Relaxed crystal structures

Ba7BrClF12 (P-6), relaxed in r2SCAN:
{"group": "P-6", "cell": {"a": 10.662, "c": 4.203}, "sites": [["Ba", "1a", 0, 0, 0], ["Ba", "3j", 0.4104, 0.1071, 0], ["Ba", "3k", 0.1078, 0.7128, 0.5], ["Br", "1c", "1/3", "2/3", 0], ["Cl", "1f", "2/3", "1/3", 0.5], ["F", "3j", 0.1213, 0.2759, 0], ["F", "3j", 0.4298, 0.3645, 0], ["F", "3k", 0.048, 0.4366, 0.5], ["F", "3k", 0.214, 0.1145, 0.5]]}

BaMgF4 (Cmc21), relaxed in r2SCAN:
{"group": "Cmc2_1", "cell": {"a": 4.126, "b": 14.477, "c": 5.817}, "sites": [["Ba", "4a", 0, 0.852, 0.462], ["Mg", "4a", 0, 0.4141, -0.0015], ["F", "4a", 0, 0.3039, 0.1957], ["F", "4a", 0, 0.333, 0.7339], ["F", "4a", 0, 0.4754, 0.3082], ["F", "4a", 0, 0.921, 0.0072]]}

BaBeF4 (I41/a), relaxed in r2SCAN:
{"group": "I4_1/a", "origin": 2, "cell": {"a": 5.107, "c": 12.862}, "sites": [["Ba", "4b", 0, 0.25, 0.625], ["Be", "4a", 0, 0.25, 0.125], ["F", "16f", 0.0645, 0.0069, 0.1925]]}

BaF2 (Pnma), relaxed in r2SCAN:
{"group": "Pnma", "cell": {"a": 6.693, "b": 4.042, "c": 7.929}, "sites": [["Ba", "4c", 0.2491, 0.25, 0.1162], ["F", "4c", 0.8578, 0.25, 0.0691], ["F", "4c", 0.4697, 0.25, 0.8304]]}

BaBeF4 (Pnma), relaxed in PBE0:
{"group": "Pnma", "cell": {"a": 8.88, "b": 5.342, "c": 7.062}, "sites": [["Ba", "4c", 0.1874, 0.25, 0.1542], ["Be", "4c", 0.0537, 0.25, 0.6909], ["F", "4c", 0.8897, 0.25, 0.6247], ["F", "4c", 0.1737, 0.25, 0.5345], ["F", "8d", 0.0792, 0.0152, 0.8181]]}

BaF2 (Fm-3m), relaxed in PBE0:
{"group": "Fm-3m", "cell": {"a": 6.205}, "sites": [["Ba", "4a", 0, 0, 0], ["F", "8c", 0.25, 0.25, 0.25]]}
